Relaxed surfaces of Ca2AuPtC8 (P-6m2)

Miller indices refer to the conventional cell with roughly a = 4.9 Å, c = 8.2 Å. A slab's termination, or an adsorbate's site, needn't be the most stable one. Unless it was free, the lattice is the bulk crystal's, which may come from another functional.

A (0001) slab (2 Au, 16 C, 4 Ca and 2 Pt atoms), relaxed in r2SCAN with the first 11 atoms held:
24
Lattice="4.8937 0 0 -2.4469 4.2381 0 0 0 28.7663" pbc="T T F"
C 1.227 0.709 13.166
C 3.666 0.709 13.166
C 0 1.417 13.166
C 2.447 1.413 13.166
C 0 2.825 13.166
C 2.447 2.821 13.166
C -1.22 3.53 13.166
C 1.22 3.53 13.166
Ca 0 0 15.6
Pt 2.447 1.413 17.211
Au 0 2.825 17.211
Ca 0 0 7.593
Pt 2.447 1.413 8.991
Au 0 2.825 9.047
Ca 0 0 10.754
Ca 0 0 18.797
C 1.225 0.707 21.306
C 3.669 0.707 21.306
C 0 1.415 21.305
C 2.447 1.413 21.292
C 0 2.825 21.291
C 2.447 2.823 21.306
C -1.222 3.531 21.305
C 1.222 3.531 21.305

A (10-13) slab (5 Au, 40 C, 10 Ca and 5 Pt atoms), relaxed in r2SCAN with the first 24 atoms held:
60
Lattice="4.8937 0 0 2.4469 15.0701 0 0 0 25.6423" pbc="T T F"
Ca 4.894 3.036 10.767
C 1.22 7.321 10.926
C 3.674 7.321 10.926
Pt 2.447 14.858 10.925
C 2.447 6.723 11.307
C 4.894 6.727 11.304
C 2.447 5.535 12.063
C 4.894 5.539 12.06
C 1.227 4.941 12.441
C 3.666 4.941 12.441
Au 2.447 12.474 12.442
Ca 2.447 9.226 12.6
Ca 4.894 14.531 13.043
C 1.227 3.746 13.201
C 3.667 3.746 13.201
Pt 4.894 11.282 13.2
C 4.894 3.148 13.582
C 2.447 3.151 13.58
C 2.447 1.963 14.336
C 4.894 1.96 14.338
C 1.22 1.365 14.716
C 3.674 1.365 14.716
Au 4.894 8.899 14.717
Ca 4.894 5.65 14.875
C 2.447 12.994 7.902
C 4.894 13.011 7.874
Ca 4.894 0.302 8.143
Au 4.894 4.069 8.148
C 3.674 12.291 8.058
C 6.113 12.291 8.058
C 3.671 10.933 8.594
C 6.117 10.933 8.594
Pt 2.447 2.939 8.784
Ca 2.447 5.662 8.885
C 2.447 10.31 8.943
C 4.894 10.299 8.932
C 2.447 9.087 9.687
C 4.894 9.086 9.694
C 3.673 8.495 10.092
C 6.114 8.495 10.092
Au 2.447 0.814 10.406
Ca 4.894 12.748 10.384
Pt 2.447 8.025 15.216
Ca 2.447 11.013 15.256
C 1.22 0.187 15.541
C 3.673 0.187 15.541
C 2.447 14.663 15.937
C 4.894 14.663 15.946
C 4.894 13.441 16.693
C 2.447 13.452 16.704
Ca 2.447 3.121 16.817
Au 2.447 6.013 17.001
C 3.67 12.819 17.045
C 6.117 12.819 17.045
Pt 4.894 4.654 17.338
Ca 4.894 8.357 17.584
C 3.667 11.465 17.592
C 6.12 11.465 17.592
C 2.447 10.749 17.794
C 4.894 10.761 17.754

A (11-22) slab (5 Au, 40 C, 10 Ca and 5 Pt atoms), relaxed in r2SCAN:
60
Lattice="8.4762 0 0 0 9.4552 0 0 0 25.4949" pbc="T T F"
C 3.633 8.866 7.62
C 4.869 8.869 7.624
Ca 0.022 0.931 8.281
C 2.75 8.246 8.535
C 5.753 8.261 8.546
C 1.382 8.423 8.636
C 7.119 8.439 8.648
Au 2.933 3.28 8.945
Pt 5.603 3.134 9.196
C 3.542 7.457 9.484
C 4.96 7.465 9.49
C 0.739 7.609 9.583
C 7.763 7.623 9.593
Ca 8.298 4.384 9.828
Ca 4.253 0.679 9.917
C 1.431 6.84 10.568
C 2.845 6.829 10.558
C 5.655 6.846 10.568
C 7.068 6.87 10.586
Pt 1.355 2.119 10.74
Au 7.13 1.895 11.026
C 3.546 6.221 11.635
C 4.953 6.228 11.639
Ca 4.251 3.478 11.681
C 0.725 6.227 11.652
C 7.776 6.248 11.664
Ca 0.13 8.908 11.906
Au 2.697 0.928 12.747
Pt 5.316 0.928 12.747
C 1.431 5.656 12.747
C 2.831 5.656 12.747
C 5.666 5.656 12.747
C 7.068 5.656 12.747
Ca 0.13 2.404 13.589
C 0.725 5.085 13.843
C 7.776 5.064 13.831
Ca 4.251 7.834 13.814
C 3.546 5.091 13.86
C 4.953 5.084 13.856
Au 7.13 9.417 14.469
Pt 1.355 9.193 14.754
C 7.068 4.442 14.909
C 1.431 4.472 14.927
C 2.845 4.483 14.937
C 5.655 4.466 14.927
Ca 4.253 1.178 15.578
Ca 8.298 6.928 15.667
C 0.739 3.703 15.912
C 7.763 3.689 15.902
C 4.96 3.847 16.005
C 3.542 3.855 16.011
Pt 5.603 8.178 16.299
Au 2.933 8.032 16.55
C 7.119 2.873 16.847
C 1.382 2.889 16.859
C 5.753 3.051 16.949
C 2.75 3.066 16.96
Ca 0.022 0.926 17.213
C 3.633 2.446 17.875
C 4.869 2.442 17.871

A (10-12) slab (4 Au, 32 C, 8 Ca and 4 Pt atoms), relaxed in r2SCAN with the first 16 atoms held:
48
Lattice="4.8937 0 0 0 11.7175 0 0 0 26.1291" pbc="T T F"
C 1.227 6.099 11.112
C 3.666 6.099 11.112
C 1.227 5.073 12.091
C 3.667 5.073 12.091
C 0 4.561 12.58
C 2.447 4.564 12.577
Au 0 10.423 12.577
Ca 2.447 0.839 12.767
Ca 0 7.267 13.362
C 2.447 3.545 13.549
C 0 3.542 13.552
Pt 2.447 9.401 13.552
C 1.22 3.033 14.038
C 3.674 3.033 14.038
C 1.22 2.008 15.017
C 3.674 2.008 15.017
Ca 0 0.646 7.862
C 0 10.016 8.028
C 2.447 10.049 8.005
Pt 2.447 3.214 8.122
C 1.228 9.373 8.327
C 3.665 9.373 8.327
C 1.225 8.159 9.131
C 3.669 8.159 9.131
C 0 7.629 9.605
C 2.447 7.614 9.601
Ca 0 3.582 9.76
Au 2.447 1.412 9.983
C 0 6.59 10.587
C 2.447 6.605 10.609
Ca 2.447 10.191 10.574
Pt 0 0.734 10.807
Au 2.447 7.387 15.304
C 0 1.5 15.519
C 2.447 1.515 15.543
Ca 0 9.575 15.574
Ca 2.447 4.557 16.147
Pt 0 6.629 16.15
C 0 0.486 16.523
C 2.447 0.474 16.522
C 1.221 11.662 16.994
C 3.673 11.662 16.994
C 1.218 10.454 17.808
C 3.676 10.454 17.808
Au 0 4.81 18.09
C 0 9.785 18.141
C 2.447 9.822 18.117
Ca 2.447 7.506 18.286

A (20-23) slab (7 Au, 56 C, 14 Ca and 7 Pt atoms), relaxed in r2SCAN with the first 32 atoms held:
84
Lattice="4.8937 0 0 2.4469 20.5783 0 0 0 27.5148" pbc="T T F"
Pt 4.894 1.435 11.674
Ca 4.894 19.874 11.789
Ca 2.447 13.427 12.114
Au 4.894 11.288 12.229
C 1.227 5.924 12.509
C 3.667 5.924 12.509
C 2.447 16.217 12.504
C 4.894 16.214 12.507
C 2.447 5.489 13.062
C 4.894 5.486 13.066
C 3.674 15.779 13.061
C 6.113 15.779 13.061
Pt 2.447 10.415 13.34
Ca 4.894 8.275 13.456
Ca 2.447 1.829 13.78
Au 2.447 20.268 13.895
C 2.447 4.618 14.17
C 4.894 4.616 14.173
C 3.674 14.904 14.175
C 6.113 14.904 14.175
C 1.22 4.181 14.727
C 3.674 4.181 14.727
C 2.447 14.466 14.732
C 4.894 14.468 14.729
Pt 4.894 19.395 15.006
Ca 2.447 17.255 15.122
Ca 4.894 10.809 15.446
Au 2.447 8.669 15.562
C 1.22 3.305 15.841
C 3.674 3.305 15.841
C 2.447 13.596 15.839
C 4.894 13.598 15.836
C 3.666 20.526 7.818
C 6.121 20.526 7.818
C 2.447 19.878 8.163
C 4.894 19.921 8.166
Ca 4.894 1.868 8.303
Ca 4.894 15.706 9.106
C 2.447 18.773 9.088
C 4.894 18.791 9.081
Au 2.447 14.072 9.24
Ca 2.447 11.053 9.397
C 1.228 9.004 9.523
C 3.666 9.004 9.523
C 3.668 18.316 9.622
C 6.12 18.316 9.622
C 2.447 8.39 9.927
C 4.894 8.412 9.904
Pt 4.894 13.097 10.202
Au 2.447 2.312 10.668
C 4.894 7.298 10.84
C 3.667 17.466 10.778
C 6.121 17.466 10.778
C 2.447 7.299 10.869
Ca 4.894 4.101 10.961
C 2.447 17.048 11.345
C 1.226 6.816 11.381
C 3.668 6.816 11.381
C 4.894 17.07 11.368
C 4.894 2.807 16.347
C 2.447 2.811 16.374
Pt 4.894 7.924 16.368
C 3.666 13.172 16.411
C 6.121 13.172 16.411
Ca 2.447 5.966 16.561
Au 4.894 17.686 17.05
C 2.447 1.681 17.289
C 4.894 1.703 17.27
C 3.668 12.289 17.543
C 6.12 12.289 17.543
C 1.22 1.083 17.666
C 3.674 1.083 17.666
Pt 2.447 16.627 17.864
Ca 2.447 19.61 17.919
C 2.447 11.812 18.065
C 4.894 11.815 18.091
Ca 4.894 15.012 18.127
Au 4.894 6.207 18.598
C 2.447 10.758 19.046
C 4.894 10.739 19.07
Pt 2.447 5.528 19.181
C 1.226 10.169 19.49
C 3.668 10.169 19.49
Ca 2.447 8.155 19.932

A (11-23) slab (6 Au, 48 C, 12 Ca and 6 Pt atoms), relaxed in r2SCAN with the first 24 atoms held:
72
Lattice="8.4762 0 0 4.2381 10.9242 0 0 0 25.1659" pbc="T T F"
Pt 1.413 1.352 11.137
Au 7.064 1.352 11.137
C 3.53 6.811 11.14
C 4.947 6.811 11.14
C 7.768 6.816 11.134
C 9.185 6.816 11.134
Ca 4.238 9.439 11.867
C 2.825 5.992 12.043
C 5.651 5.992 12.043
C 7.059 5.992 12.043
C 9.893 5.992 12.043
Ca 4.238 2.545 12.22
C 3.53 5.172 12.947
C 4.947 5.172 12.946
Au 7.064 10.632 12.949
Pt 9.889 10.632 12.949
C 7.768 5.167 12.952
C 9.185 5.167 12.952
Ca 8.476 7.794 13.679
C 2.821 4.347 13.855
C 5.655 4.347 13.855
C 7.064 4.347 13.855
C 9.889 4.347 13.855
Ca 8.476 0.9 14.032
C 7.847 10.128 7.599
C 9.106 10.121 7.591
Ca 8.46 1.819 7.927
C 12.028 10.45 7.855
C 4.918 10.459 7.864
Au 7.01 4.62 8.143
Pt 9.681 4.48 8.188
C 7.031 9.301 8.387
C 9.92 9.286 8.373
C 11.325 9.377 8.445
C 5.626 9.391 8.458
Ca 4.071 5.356 8.796
C 9.187 8.418 9.246
C 7.763 8.425 9.252
C 3.527 8.462 9.288
C 4.95 8.468 9.293
Au 2.827 2.839 9.468
Pt 5.557 2.922 9.645
Ca 4.286 0.139 10.026
C 5.657 7.619 10.2
C 7.066 7.625 10.203
C 9.885 7.617 10.195
C 11.294 7.614 10.195
Ca 8.5 3.94 10.635
Pt 5.556 9.07 14.57
Au 11.299 9.092 14.6
C 7.768 3.525 14.778
C 9.188 3.518 14.771
C 3.534 3.565 14.82
C 4.947 3.562 14.819
Ca 4.125 6.514 15.218
C 1.417 2.723 15.736
C 5.65 2.744 15.745
C 7.066 2.722 15.734
C 2.833 2.75 15.754
Ca 8.471 10.202 15.989
Pt 9.81 7.432 16.164
Au 6.939 7.425 16.26
C 0.723 1.833 16.62
C 7.762 1.819 16.606
C 3.535 1.89 16.645
C 4.953 1.882 16.637
Ca 8.585 5.062 16.782
C 5.681 0.82 17.231
C 7.026 0.772 17.233
Ca 4.31 9.704 17.241
C 1.462 0.811 17.283
C 2.808 0.837 17.261
